Relaxed point defects in InYSe2 (R-3m)

Each is one defect in a periodic cell, named by the atoms that it adds and removes. Nearby atoms may have rearranged, and its site needn't be the most stable one. Unless it was free, the lattice is the bulk crystal's, which may come from another functional.

One Se vacancy (In12Se23Y12, charge +2), loosely relaxed in r2SCAN+rVV10:
47
Lattice="-8.2137 2.3711 -7.6746 -2.0534 -8.2988 -7.6746 -10.2672 1.1855 7.6746" pbc="T T T"
Y -10.259 -3.349 -11.652
Se -8.234 -2.389 -9.951
Se -6.191 -5.933 -9.947
Se -12.271 -2.357 -9.932
In -10.241 -1.19 -7.769
In -4.145 -4.771 -7.73
In -16.427 -4.727 -7.738
In -8.233 2.357 -7.644
In -12.249 -4.767 -7.422
In -8.281 -4.778 -7.414
Se -14.324 -3.582 -5.505
Se -6.222 -3.588 -5.488
Se -12.395 -0.042 -5.502
Se -8.208 -7.104 -5.413
Se -18.531 -3.585 -5.404
Se -10.261 -3.557 -5.411
Se -4.035 -7.155 -5.348
Se -8.214 0.082 -5.346
Y -10.459 1.075 -3.961
Y -5.978 1.09 -3.975
Y -16.442 -2.378 -3.882
Y -4.117 -2.376 -3.868
Y -14.351 -5.93 -3.826
Y -10.251 -5.92 -3.772
Y -6.124 -5.935 -3.812
Y -12.345 -2.395 -3.811
Y -8.206 -2.336 -3.808
Y -14.409 1.179 -3.815
Se -6.124 -1.152 -2.253
Se -12.338 -4.741 -2.192
Se -8.192 -4.731 -2.217
Se -14.417 -1.208 -2.212
Se -10.285 -1.163 -2.231
Se -2.07 -1.197 -2.235
Se -12.31 2.344 -2.237
Se -16.435 2.356 -2.193
In -12.279 0.027 -0.151
In -10.256 -3.562 -0.065
In -6.178 -3.568 -0.06
In -16.468 -0.016 -0.064
In -4.099 0.024 -0.097
In -8.197 0.087 0.249
Se -12.306 -2.298 2.142
Se -14.308 1.163 2.143
Se -8.21 -2.31 2.163
Se -10.236 1.207 2.242
Y -10.254 -1.159 3.845

One Se vacancy (In12Se23Y12, charge -2), loosely relaxed in r2SCAN+rVV10:
47
Lattice="-8.2137 2.3711 -7.6746 -2.0534 -8.2988 -7.6746 -10.2672 1.1855 7.6746" pbc="T T T"
Y -10.282 -3.54 -11.399
Se -12.409 -2.292 -9.855
Se -6.094 -5.922 -9.839
Se -8.186 -2.345 -9.814
In -11.564 -5.451 -8.863
In -8.885 -5.429 -8.747
In -2.073 -8.254 -7.667
In -10.32 -1.493 -7.653
In -6.163 -1.202 -7.651
In -4.093 -4.699 -7.618
In -16.38 -4.628 -7.552
Se -6.151 -3.526 -5.465
Se -8.234 -7.095 -5.368
Se -4.101 -7.071 -5.398
Se -18.491 -3.513 -5.361
Se -14.389 -3.54 -5.417
Se -10.283 -3.544 -5.377
Se -12.366 0.046 -5.424
Se -8.21 0.069 -5.387
Y -8.23 -2.369 -3.866
Y -14.332 -5.92 -3.798
Y -10.275 -5.888 -3.8
Y -6.194 -5.88 -3.834
Y -16.397 -2.36 -3.752
Y -12.34 -2.375 -3.84
Y -4.1 -2.354 -3.84
Y -14.403 1.227 -3.766
Y -10.31 1.186 -3.845
Y -6.131 1.183 -3.82
Se -10.309 -1.169 -2.285
Se -6.138 -1.178 -2.252
Se -12.325 -4.708 -2.16
Se -8.216 -4.683 -2.191
Se -12.364 2.428 -2.189
Se -14.349 -1.157 -2.139
Se -2.093 -1.167 -2.144
Se -16.426 2.43 -2.119
In -8.258 -0.017 -0.319
In -6.249 -3.418 0.042
In -10.116 -3.314 0.086
In -4.247 0.1 0.112
In -12.096 0.178 0.108
Se -14.341 1.242 2.233
Se -12.28 -2.371 2.301
Se -10.24 1.19 2.332
Se -8.232 -2.375 2.403
Y -10.27 -1.143 3.955

One Se vacancy (In12Se23Y12, charge +1, atomic moments summing to 0.4 μB), loosely relaxed in r2SCAN+rVV10:
47
Lattice="-8.2137 2.3711 -7.6746 -2.0534 -8.2988 -7.6746 -10.2672 1.1855 7.6746" pbc="T T T"
In -10.268 -5.929 -15.327
Y -10.268 -3.489 -11.572
Se -6.192 -5.929 -9.914
Se -12.291 -2.371 -9.92
Se -8.229 -2.396 -9.915
In -4.146 -4.763 -7.695
In -16.41 -4.73 -7.692
In -10.257 -1.182 -7.741
In -6.192 -1.205 -7.701
In -12.182 -4.815 -7.6
In -8.351 -4.819 -7.641
Se -14.34 -3.569 -5.48
Se -6.192 -3.572 -5.476
Se -8.215 -7.104 -5.434
Se -4.073 -7.133 -5.407
Se -18.498 -3.564 -5.435
Se -10.263 -3.561 -5.434
Se -12.328 -0.004 -5.447
Se -8.215 0.038 -5.407
Y -16.429 -2.371 -3.866
Y -4.118 -2.378 -3.855
Y -10.337 1.145 -3.896
Y -6.103 1.153 -3.898
Y -14.359 -5.925 -3.832
Y -10.26 -5.923 -3.8
Y -6.145 -5.93 -3.832
Y -12.328 -2.387 -3.821
Y -8.21 -2.357 -3.832
Y -14.393 1.189 -3.824
Se -12.335 -4.74 -2.202
Se -8.199 -4.736 -2.218
Se -14.394 -1.196 -2.217
Se -10.263 -1.161 -2.22
Se -6.146 -1.16 -2.245
Se -2.065 -1.192 -2.23
Se -16.431 2.359 -2.202
Se -12.299 2.361 -2.223
In -12.309 0.007 -0.101
In -4.102 0.01 -0.069
In -6.172 -3.559 -0.01
In -10.249 -3.548 -0.019
In -8.208 0.17 0.061
Se -12.302 -2.374 2.205
Se -8.208 -2.334 2.193
Se -14.369 1.203 2.205
Se -10.249 1.198 2.229
Y -10.256 -1.171 3.842

One Se vacancy (In12Se23Y12, charge -1, atomic moments summing to 0.5 μB), loosely relaxed in r2SCAN+rVV10:
47
Lattice="-8.2137 2.3711 -7.6746 -2.0534 -8.2988 -7.6746 -10.2672 1.1855 7.6746" pbc="T T T"
Y -10.28 -3.523 -11.507
Se -6.12 -5.905 -9.867
Se -8.202 -2.382 -9.869
Se -12.365 -2.341 -9.867
In -11.613 -5.246 -8.764
In -8.807 -5.2 -8.693
In -16.362 -4.684 -7.583
In -4.163 -4.706 -7.623
In -10.279 -1.433 -7.591
In -14.379 -1.175 -7.61
In -6.186 -1.213 -7.644
Se -8.227 -7.097 -5.384
Se -4.103 -7.1 -5.405
Se -18.489 -3.542 -5.397
Se -14.354 -3.538 -5.423
Se -6.164 -3.52 -5.431
Se -12.321 0.022 -5.404
Se -8.218 0.052 -5.351
Se -10.269 -3.524 -5.334
Y -14.336 -5.918 -3.813
Y -10.274 -5.898 -3.804
Y -6.194 -5.89 -3.837
Y -16.391 -2.351 -3.823
Y -12.324 -2.38 -3.788
Y -8.225 -2.37 -3.799
Y -4.124 -2.36 -3.809
Y -14.402 1.216 -3.803
Y -10.306 1.187 -3.826
Y -6.141 1.185 -3.806
Se -8.213 -4.725 -2.167
Se -14.382 -1.156 -2.163
Se -6.148 -1.161 -2.186
Se -2.073 -1.179 -2.174
Se -10.276 -1.147 -2.18
Se -16.426 2.392 -2.152
Se -12.348 2.409 -2.197
Se -12.333 -4.73 -2.144
In -8.215 0.259 -0.265
In -0.03 -0.016 -0.026
In -10.225 -3.501 0.073
In -12.208 0.127 0.084
In -4.182 0.058 0.104
Se -12.309 -2.356 2.265
Se -8.221 -2.355 2.279
Se -14.376 1.23 2.265
Se -10.25 1.188 2.307
Y -10.262 -1.148 3.894

One Y vacancy (In12Se24Y11, charge -3), relaxed in r2SCAN+rVV10:
47
Lattice="-8.2137 2.3711 -7.6746 -2.0534 -8.2988 -7.6746 -10.2672 1.1855 7.6746" pbc="T T T"
Y -10.262 -3.567 -11.518
Se -6.162 -5.921 -9.966
Se -8.205 -2.383 -9.969
Se -10.241 -5.918 -9.881
Se -12.287 -2.373 -9.905
In -16.493 -4.746 -7.871
In -12.254 -4.748 -7.481
In -8.18 -4.725 -7.453
In -10.252 -1.15 -7.422
Se -8.104 -7.152 -5.514
Se -18.504 -3.576 -5.48
Se -14.34 -3.548 -5.506
Se -10.243 -3.449 -5.515
Se -4.101 -7.128 -5.393
Se -6.193 -3.582 -5.354
Se -12.278 0.018 -5.368
Se -8.22 0.005 -5.39
Y -14.34 -5.928 -3.897
Y -16.448 -2.389 -3.927
Y -6.191 -5.94 -3.785
Y -12.293 -2.42 -3.841
Y -8.234 -2.402 -3.785
Y -4.103 -2.375 -3.842
Y -14.395 1.228 -3.841
Y -10.245 1.195 -3.757
Y -6.162 1.188 -3.841
Se -14.415 -1.212 -2.315
Se -2.019 -1.17 -2.324
Se -12.428 -4.711 -2.168
Se -10.294 -1.211 -2.175
Se -6.14 -1.165 -2.229
Se -16.449 2.252 -2.168
Se -12.35 2.352 -2.175
Se -8.113 -4.691 -2.093
In -14.409 -3.549 -0.263
In -16.439 -0.044 -0.26
In -10.293 -3.622 -0.202
In -6.112 -3.537 -0.228
In -12.362 -0.029 0.22
In -8.18 0.059 0.193
In -4.07 -0.015 0.255
Se -10.363 1.127 2.085
Se -12.338 -2.403 2.219
Se -8.184 -2.35 2.171
Se -14.407 1.178 2.22
Y -10.248 -1.161 3.777
In -10.297 1.16 7.445

One In vacancy (In11Se24Y12, charge -1), relaxed in r2SCAN+rVV10:
47
Lattice="-8.2137 2.3711 -7.6746 -2.0534 -8.2988 -7.6746 -10.2672 1.1855 7.6746" pbc="T T T"
Y -10.262 -3.569 -11.535
Se -10.267 -5.931 -9.901
Se -6.157 -5.93 -9.904
Se -12.315 -2.375 -9.903
Se -8.213 -2.372 -9.908
In -16.524 -4.745 -7.677
In -12.321 -4.731 -7.679
In -8.197 -4.732 -7.666
In -10.208 -1.102 -7.674
Se -8.209 -7.107 -5.462
Se -4.095 -7.113 -5.457
Se -18.475 -3.554 -5.463
Se -14.365 -3.557 -5.459
Se -10.257 -3.56 -5.462
Se -6.154 -3.551 -5.456
Se -12.313 0.002 -5.458
Se -8.204 0.008 -5.46
Y -6.141 -5.935 -3.854
Y -16.436 -2.378 -3.856
Y -8.21 -2.354 -3.852
Y -10.258 1.188 -3.857
Y -6.165 1.195 -3.86
Y -14.359 -5.933 -3.827
Y -10.263 -5.929 -3.825
Y -12.31 -2.386 -3.832
Y -4.092 -2.366 -3.83
Y -14.381 1.197 -3.832
Se -12.321 -4.749 -2.227
Se -8.209 -4.742 -2.228
Se -14.372 -1.189 -2.234
Se -10.265 -1.182 -2.225
Se -6.157 -1.181 -2.229
Se -2.051 -1.186 -2.229
Se -16.428 2.371 -2.23
Se -12.315 2.367 -2.226
In -14.327 -3.632 -0.014
In -10.313 -3.64 0.003
In -6.155 -3.554 -0.007
In -12.326 -0.008 -0.017
In -8.201 -0.007 0.002
In -3.997 0.004 -0.009
In -16.463 0.074 -0.003
Se -12.308 -2.367 2.22
Se -8.208 -2.365 2.216
Se -14.366 1.188 2.218
Se -10.255 1.19 2.214
Y -10.261 -1.172 3.852

One interstitial Se atom (In12Se25Y12, charge -2), relaxed in r2SCAN+rVV10:
49
Lattice="-8.2137 2.3711 -7.6746 -2.0534 -8.2988 -7.6746 -10.2672 1.1855 7.6746" pbc="T T T"
Y -10.262 -3.58 -11.42
Se -6.159 -5.819 -9.94
Se -8.126 -2.415 -9.948
Se -12.31 -2.289 -9.925
Se -10.268 -5.929 -9.772
In -4.09 -5.128 -7.705
In -10.11 -1.116 -7.714
In -6.481 -1.025 -7.699
In -16.493 -4.818 -7.646
In -12.332 -4.767 -7.646
In -8.115 -4.678 -7.647
In -8.285 2.34 -7.605
Se -14.364 -3.592 -5.576
Se -8.19 -7.079 -5.506
Se -18.575 -3.609 -5.473
Se -10.229 -3.551 -5.507
Se -12.219 0.061 -5.549
Se -6.439 -3.714 -5.283
Se -4.115 -7.166 -5.247
Se -8.263 0.025 -5.249
Y -4.121 -2.384 -4.231
Y -16.427 -2.367 -4.009
Y -12.322 -2.362 -3.988
Y -14.37 1.184 -3.985
Y -14.351 -5.89 -3.814
Y -10.216 -5.9 -3.84
Y -6.187 -5.946 -3.714
Y -8.245 -2.383 -3.716
Y -10.301 1.168 -3.706
Y -6.177 1.206 -3.746
Se -14.381 -1.186 -2.608
Se -12.267 -4.682 -2.301
Se -6.084 -1.217 -2.253
Se -2.108 -1.217 -2.329
Se -16.356 2.384 -2.292
Se -10.355 -1.253 -2.211
Se -12.426 2.331 -2.21
Se -8.244 -4.757 -2.092
In -6.08 -3.51 -0.115
In -10.361 -3.574 0.027
In -8.238 0.002 0.022
In -12.137 0.104 -0.015
In -3.98 0.093 -0.042
Se -14.472 -1.26 0.55
Se -8.236 -2.338 2.096
Se -12.086 -2.515 2.327
Se -10.202 1.228 2.314
Se -14.382 1.453 2.326
Y -10.222 -1.182 3.856

One interstitial Se atom (In12Se25Y12, charge -1, atomic moments summing to 0.7 μB), relaxed in r2SCAN+rVV10:
49
Lattice="-8.2137 2.3711 -7.6746 -2.0534 -8.2988 -7.6746 -10.2672 1.1855 7.6746" pbc="T T T"
Y -10.243 -3.567 -11.42
Se -6.106 -5.847 -9.91
Se -8.124 -2.364 -9.928
Se -12.285 -2.277 -9.911
Se -10.248 -5.914 -9.773
In -10.169 -1.097 -7.751
In -6.553 -0.832 -7.751
In -3.965 -5.233 -7.736
In -12.297 -4.699 -7.676
In -8.094 -4.671 -7.651
In -16.504 -4.758 -7.625
In -8.255 2.351 -7.628
Se -14.365 -3.559 -5.564
Se -8.135 -7.093 -5.501
Se -10.209 -3.504 -5.501
Se -12.217 0.057 -5.524
Se -18.542 -3.591 -5.435
Se -4.115 -7.143 -5.24
Se -6.447 -3.722 -5.239
Se -8.238 0.01 -5.233
Y -4.131 -2.382 -4.16
Y -16.405 -2.36 -3.951
Y -12.308 -2.358 -3.966
Y -14.355 1.184 -3.966
Y -14.332 -5.899 -3.868
Y -10.22 -5.905 -3.949
Y -6.164 -5.974 -3.676
Y -8.255 -2.354 -3.675
Y -10.275 1.181 -3.708
Y -6.153 1.218 -3.738
Se -14.346 -1.173 -2.53
Se -12.239 -4.72 -2.362
Se -2.073 -1.203 -2.353
Se -16.372 2.418 -2.361
Se -6.062 -1.202 -2.233
Se -8.268 -4.777 -2.134
Se -10.377 -1.2 -2.122
Se -12.388 2.283 -2.124
In -3.99 0.036 -0.077
In -10.315 -3.621 0.044
In -6.1 -3.525 -0.049
In -12.416 -0.049 -0.045
In -8.173 -0.001 -0.005
Se -14.746 -1.38 0.64
Se -8.206 -2.364 2.107
Se -10.256 1.194 2.138
Se -12.117 -2.5 2.28
Se -14.379 1.433 2.293
Y -10.222 -1.168 3.792

One interstitial Y atom (In12Se24Y13, charge +3), relaxed in r2SCAN+rVV10:
49
Lattice="-8.2137 2.3711 -7.6746 -2.0534 -8.2988 -7.6746 -10.2672 1.1855 7.6746" pbc="T T T"
Y -10.295 -3.583 -11.506
Se -6.152 -5.968 -9.924
Se -10.28 -5.937 -9.912
Se -8.245 -2.337 -9.927
Se -12.334 -2.436 -9.836
In -4.135 -5.34 -7.985
In -6.686 -0.919 -7.992
In -16.409 -4.725 -7.67
In -8.218 -4.744 -7.716
In -20.48 -4.71 -7.602
In -12.258 -4.653 -7.627
In -14.439 -1.221 -7.632
In -10.38 -1.193 -7.613
Se -4.106 -7.093 -5.503
Se -14.376 -3.556 -5.453
Se -10.25 -3.545 -5.451
Se -12.347 -0.013 -5.461
Se -8.195 -0.011 -5.51
Se -8.195 -7.105 -5.45
Se -18.479 -3.553 -5.434
Se -6.078 -3.511 -5.402
Y -14.357 -5.95 -3.881
Y -10.252 -5.919 -3.862
Y -16.446 -2.381 -3.869
Y -12.311 -2.385 -3.866
Y -14.382 1.2 -3.864
Y -10.255 1.191 -3.917
Y -6.15 -5.919 -3.831
Y -8.2 -2.368 -3.832
Y -6.194 1.176 -3.834
Y -4.09 -2.363 -3.531
Se -10.258 -1.159 -2.251
Se -12.292 2.364 -2.251
Se -12.335 -4.761 -2.245
Se -8.22 -4.748 -2.242
Se -14.381 -1.191 -2.209
Se -6.222 -1.163 -2.161
Se -1.983 -1.145 -2.162
Se -16.454 2.365 -2.241
In -11.769 0.321 -0.309
In -10.251 -3.548 0.003
In -8.108 0.009 0.05
In -4.174 -0.093 0.06
Y -14.35 -1.174 0.597
Se -8.213 -2.372 2.222
Se -10.248 1.199 2.174
Se -12.395 -2.343 2.27
Se -14.386 1.104 2.269
Y -10.278 -1.157 3.792

One interstitial Y atom (In12Se24Y13, charge +2, atomic moments summing to 0.5 μB), loosely relaxed in r2SCAN+rVV10:
49
Lattice="-8.2137 2.3711 -7.6746 -2.0534 -8.2988 -7.6746 -10.2672 1.1855 7.6746" pbc="T T T"
Y -10.279 -3.561 -11.448
Se -6.094 -5.941 -9.936
Se -8.191 -2.303 -9.936
Se -10.233 -5.907 -9.822
Se -12.312 -2.389 -9.777
In -3.889 -5.58 -7.905
In -6.775 -0.587 -7.914
In -16.518 -4.767 -7.664
In -8.108 -4.681 -7.705
In -12.249 -4.635 -7.649
In -14.438 -1.219 -7.648
In -10.274 -1.137 -7.621
Se -8.113 -7.092 -5.498
Se -14.392 -3.549 -5.509
Se -10.199 -3.481 -5.495
Se -12.278 0.024 -5.482
Se -18.526 -3.578 -5.419
Se -4.122 -7.123 -5.291
Se -6.122 -3.535 -5.34
Se -8.231 -0.011 -5.294
Y -14.375 -5.943 -3.951
Y -10.223 -5.903 -3.991
Y -16.451 -2.384 -3.892
Y -12.313 -2.372 -3.92
Y -14.369 1.192 -3.922
Y -10.255 1.191 -3.755
Y -6.173 1.18 -3.778
Y -6.148 -5.919 -3.745
Y -8.2 -2.365 -3.744
Y -4.093 -2.363 -3.583
Se -12.272 -4.761 -2.416
Se -16.419 2.419 -2.418
Se -14.379 -1.189 -2.283
Se -8.268 -4.774 -2.208
Se -10.311 -1.2 -2.161
Se -1.973 -1.137 -2.241
Se -12.355 2.339 -2.162
Se -6.171 -1.165 -2.102
In -11.903 0.24 -0.246
In -10.328 -3.616 0.014
In -0.102 -0.066 -0.016
In -8.085 0.009 0.024
In -4.055 -0.032 0.051
Y -14.534 -1.278 0.483
Se -10.282 1.178 2.079
Se -12.445 -2.36 2.249
Se -8.218 -2.389 2.166
Se -14.427 1.074 2.247
Y -10.283 -1.176 3.722

One interstitial In atom (In13Se24Y12, charge +3), loosely relaxed in r2SCAN+rVV10:
49
Lattice="-8.2137 2.3711 -7.6746 -2.0534 -8.2988 -7.6746 -10.2672 1.1855 7.6746" pbc="T T T"
In -10.24 -5.914 -15.271
Y -10.274 -3.605 -11.357
Se -10.326 -5.963 -9.816
Se -6.184 -5.875 -9.787
Se -12.365 -2.433 -9.791
Se -8.179 -2.419 -9.791
In -4.11 -4.753 -7.636
In -16.454 -4.692 -7.616
In -12.318 -4.73 -7.594
In -8.213 -4.742 -7.614
In -14.399 -1.203 -7.62
In -10.256 -1.194 -7.61
In -6.167 -1.181 -7.64
Se -12.31 0.006 -5.452
Se -8.241 -7.066 -5.441
Se -4.066 -7.047 -5.44
Se -18.511 -3.572 -5.371
Se -14.408 -3.619 -5.401
Se -10.241 -3.604 -5.442
Se -6.096 -3.52 -5.4
Se -8.137 0.004 -5.438
Y -10.212 1.219 -3.958
Y -6.153 -5.884 -3.87
Y -12.319 -2.441 -3.949
Y -8.173 -2.388 -3.869
Y -14.433 1.222 -3.95
Y -16.478 -2.403 -3.844
Y -10.212 -5.896 -3.713
Y -6.202 1.204 -3.681
Y -14.375 -5.859 -3.601
Y -4.154 -2.397 -3.589
Se -14.37 -1.183 -2.278
Se -10.262 -1.196 -2.27
Se -12.329 2.382 -2.271
Se -12.284 -4.683 -2.151
Se -8.179 -4.724 -2.181
Se -16.358 2.372 -2.153
Se -6.238 -1.193 -2.113
Se -2.056 -1.189 -2.103
In -12.314 0.005 -1.255
In -10.241 -3.605 0.058
In -8.205 -0.008 0.082
In -4.111 0.009 0.063
In -12.331 -0.005 1.381
Se -8.283 -2.372 2.274
Se -12.31 -2.383 2.392
Se -14.378 1.201 2.392
Se -10.271 1.184 2.395
Y -10.207 -1.219 4.07

One interstitial In atom (In13Se24Y12, charge +2, atomic moments summing to 0.7 μB), relaxed in r2SCAN+rVV10:
49
Lattice="-8.2137 2.3711 -7.6746 -2.0534 -8.2988 -7.6746 -10.2672 1.1855 7.6746" pbc="T T T"
In -10.259 -5.925 -15.272
Y -10.276 -3.61 -11.35
Se -10.351 -5.979 -9.794
Se -6.16 -5.907 -9.819
Se -12.348 -2.389 -9.81
Se -8.195 -2.379 -9.819
In -4.124 -4.786 -7.63
In -16.475 -4.698 -7.606
In -12.303 -4.683 -7.591
In -8.203 -4.737 -7.616
In -14.374 -1.188 -7.642
In -10.253 -1.181 -7.611
In -6.202 -1.175 -7.636
Se -8.201 -7.069 -5.419
Se -4.08 -7.089 -5.426
Se -18.508 -3.574 -5.357
Se -14.414 -3.603 -5.414
Se -10.224 -3.565 -5.419
Se -6.12 -3.532 -5.413
Se -12.323 0 -5.434
Se -8.178 0.011 -5.428
Y -12.324 -2.435 -3.924
Y -14.434 1.216 -3.925
Y -10.238 1.202 -3.914
Y -6.138 -5.885 -3.846
Y -16.476 -2.397 -3.827
Y -8.166 -2.373 -3.844
Y -14.369 -5.913 -3.709
Y -10.195 -5.886 -3.689
Y -4.12 -2.381 -3.688
Y -6.21 1.202 -3.679
Se -14.369 -1.182 -2.253
Se -12.318 -4.704 -2.167
Se -8.145 -4.703 -2.165
Se -10.279 -1.206 -2.235
Se -16.397 2.354 -2.17
Se -12.344 2.371 -2.235
Se -6.187 -1.2 -2.135
Se -2.05 -1.184 -2.132
In -12.326 -0.002 -1.102
In -10.256 -3.623 0.065
In -8.158 -0.017 0.084
In -4.098 0.006 0.061
In -12.287 0.011 1.568
Se -12.352 -2.555 2.313
Se -8.275 -2.38 2.261
Se -14.536 1.249 2.314
Se -10.062 1.312 2.295
Y -10.255 -1.188 3.96

Se in place of one Y atom (In12Se25Y11, charge -1), relaxed in r2SCAN+rVV10:
48
Lattice="-8.2137 2.3711 -7.6746 -2.0534 -8.2988 -7.6746 -10.2672 1.1855 7.6746" pbc="T T T"
Y -10.247 -3.54 -11.513
Se -10.273 -5.92 -9.902
Se -6.232 -5.939 -9.92
Se -12.342 -2.38 -9.916
Se -8.179 -2.32 -9.947
In -4.368 -4.603 -7.829
In -16.458 -4.754 -7.729
In -8.144 -4.757 -7.56
In -12.281 -4.726 -7.618
In -10.236 -1.279 -7.55
Se -7.841 -7.278 -5.82
Se -18.471 -3.568 -5.452
Se -4.028 -7.104 -5.434
Se -14.35 -3.565 -5.408
Se -6.241 -3.486 -5.353
Se -12.286 -0.118 -5.448
Se -8.243 -0.053 -5.409
Se -10.292 -3.679 -5.317
Y -14.334 1.239 -3.973
Y -6.162 -5.947 -3.922
Y -16.43 -2.362 -3.86
Y -14.369 -5.912 -3.759
Se -10.271 -5.941 -3.84
Y -4.102 -2.373 -3.841
Y -10.261 1.175 -3.82
Y -6.176 1.168 -3.841
Y -12.355 -2.427 -3.712
Y -8.254 -2.387 -3.737
Se -16.401 2.493 -2.367
Se -8.325 -4.869 -2.298
Se -1.968 -1.258 -2.329
Se -12.342 2.376 -2.273
Se -10.312 -1.18 -2.162
Se -6.147 -1.194 -2.17
Se -14.403 -1.068 -2.231
Se -12.689 -4.579 -1.862
In -10.356 -3.622 -0.082
In -6.245 -3.636 -0.114
In -16.451 0.093 -0.118
In -3.843 -0.144 0.15
In -12.233 0.078 0.084
In -8.122 0.057 0.07
Se -12.329 -2.367 2.164
Se -8.165 -2.38 2.159
Se -14.351 1.191 2.234
Se -10.147 1.309 2.294
Y -10.226 -1.176 3.73
In -10.34 1.199 7.558

Se in place of one Y atom (In12Se25Y11, charge -3), relaxed in r2SCAN+rVV10:
48
Lattice="-8.2137 2.3711 -7.6746 -2.0534 -8.2988 -7.6746 -10.2672 1.1855 7.6746" pbc="T T T"
Y -10.25 -3.503 -11.508
Se -6.151 -5.904 -10
Se -8.196 -2.355 -9.999
Se -10.248 -5.888 -9.861
Se -12.3 -2.333 -9.932
In -16.449 -4.679 -7.739
In -8.172 -4.704 -7.591
In -12.266 -4.691 -7.529
In -6.011 -1.578 -7.518
In -10.278 -1.115 -7.403
Se -7.888 -7.123 -5.793
Se -14.358 -3.511 -5.551
Se -18.53 -3.57 -5.499
Se -10.221 -3.418 -5.51
Se -4.087 -7.098 -5.356
Se -8.234 0.031 -5.396
Se -6.194 -3.501 -5.329
Se -12.295 0.071 -5.336
Y -14.332 -5.895 -3.973
Y -16.47 -2.345 -3.957
Y -12.303 -2.394 -3.869
Y -14.499 1.34 -3.855
Y -6.206 -5.901 -3.813
Y -4.052 -2.337 -3.816
Y -6.183 1.222 -3.824
Y -8.249 -2.362 -3.743
Y -10.278 1.232 -3.733
Se -14.423 -1.189 -2.431
Se -1.954 -1.105 -2.406
Se -12.482 -4.664 -2.182
Se -10.322 -1.176 -2.157
Se -6.12 -1.114 -2.219
Se -12.398 2.416 -2.195
Se -8.066 -4.62 -2.071
Se -16.507 1.842 -1.644
In -14.417 -3.493 -0.394
In -10.32 -3.611 -0.174
In -6.074 -3.473 -0.21
In -0.172 0.004 -0.017
In -12.523 -0.083 0.117
In -8.187 0.069 0.114
In -3.894 -0.066 0.189
Se -10.577 1.136 1.802
Se -8.196 -2.358 2.114
Se -12.306 -2.355 2.232
Se -14.47 1.204 2.195
Y -10.14 -1.051 3.765
Se -8.165 1.02 4.167

Se in place of one Y atom (In12Se25Y11, charge -2, atomic moments summing to 0.6 μB), relaxed in r2SCAN+rVV10:
48
Lattice="-8.2137 2.3711 -7.6746 -2.0534 -8.2988 -7.6746 -10.2672 1.1855 7.6746" pbc="T T T"
Y -10.242 -3.551 -11.511
Se -6.206 -5.924 -9.977
Se -8.156 -2.309 -10
Se -10.244 -5.905 -9.874
Se -12.291 -2.371 -9.927
In -16.472 -4.772 -7.783
In -12.262 -4.711 -7.568
In -8.086 -4.733 -7.538
In -10.231 -1.286 -7.426
Se -7.796 -7.263 -5.826
Se -18.5 -3.583 -5.484
Se -14.32 -3.561 -5.46
Se -4.05 -7.115 -5.38
Se -12.224 -0.088 -5.35
Se -8.264 -0.064 -5.358
Se -10.261 -3.682 -5.273
Se -6.258 -3.505 -5.296
Y -14.346 1.26 -3.982
Y -16.441 -2.372 -3.948
Se -10.277 -5.963 -3.83
Y -14.343 -5.93 -3.847
Y -6.182 -5.927 -3.836
Y -4.102 -2.37 -3.838
Y -6.178 1.179 -3.842
Y -12.342 -2.44 -3.706
Y -8.231 -2.397 -3.652
Y -10.249 1.188 -3.738
Se -1.948 -1.234 -2.383
Se -16.433 2.479 -2.394
Se -14.465 -1.092 -2.341
Se -6.109 -1.147 -2.171
Se -12.37 2.373 -2.224
Se -10.315 -1.194 -2.107
Se -8.048 -4.71 -1.996
Se -12.733 -4.583 -1.858
In -6.074 -3.543 -0.196
In -14.687 -3.357 -0.233
In -16.45 0.074 -0.233
In -10.359 -3.636 -0.102
In -0.132 -0.004 -0.131
In -8.12 0.076 0.091
In -3.792 -0.19 0.217
In -12.41 -0.019 0.185
Se -10.437 1.144 1.976
Se -8.162 -2.357 2.101
Se -12.369 -2.413 2.164
Se -14.401 1.184 2.245
Y -10.251 -1.165 3.645

Se in place of one In atom (In11Se25Y12, charge +1), loosely relaxed in r2SCAN+rVV10:
48
Lattice="-8.2137 2.3711 -7.6746 -2.0534 -8.2988 -7.6746 -10.2672 1.1855 7.6746" pbc="T T T"
Y -10.291 -3.528 -11.491
Se -10.315 -5.962 -9.947
Se -6.184 -5.924 -9.915
Se -12.423 -2.36 -9.912
Se -8.281 -2.454 -9.73
In -8.31 -4.851 -7.791
In -10.37 -1.124 -7.795
In -12.399 -4.765 -7.591
In -16.538 -4.563 -7.6
In -6.206 -1.143 -6.974
Se -6.184 -3.436 -5.625
Se -8.159 0.034 -5.62
Se -4.115 -7.052 -5.495
Se -14.429 -3.526 -5.455
Se -10.285 -3.509 -5.52
Se -12.321 0.022 -5.538
Se -18.486 -3.5 -5.423
Se -8.342 -7.165 -5.302
Y -6.204 -5.987 -3.859
Y -12.335 -2.339 -3.883
Y -8.272 -2.329 -3.86
Y -14.271 1.086 -3.855
Y -10.296 1.243 -3.928
Y -14.39 -5.885 -3.839
Y -10.317 -5.781 -3.828
Y -4.122 -2.365 -3.803
Y -16.466 -2.334 -3.786
Y -6.179 1.244 -3.83
Se -8.186 -4.663 -2.297
Se -12.402 -4.645 -2.293
Se -6.228 -1.158 -2.261
Se -10.271 -1.118 -2.304
Se -12.284 2.372 -2.271
Se -14.325 -1.232 -2.225
Se -2.269 -1.113 -2.176
Se -16.127 1.351 -1.581
In -6.27 -3.498 -0.052
In -12.266 -0.031 -0.086
In -14.229 -3.658 0.034
In -4.12 0.076 -0.012
In -8.268 -0.021 0.062
In -10.336 -3.559 0.189
Se -14.444 1.165 2.124
Se -10.276 1.154 2.327
Se -12.245 -2.297 2.363
Se -8.307 -2.274 2.379
Y -10.262 -1.084 4.179
Se -9.149 0.981 6.178
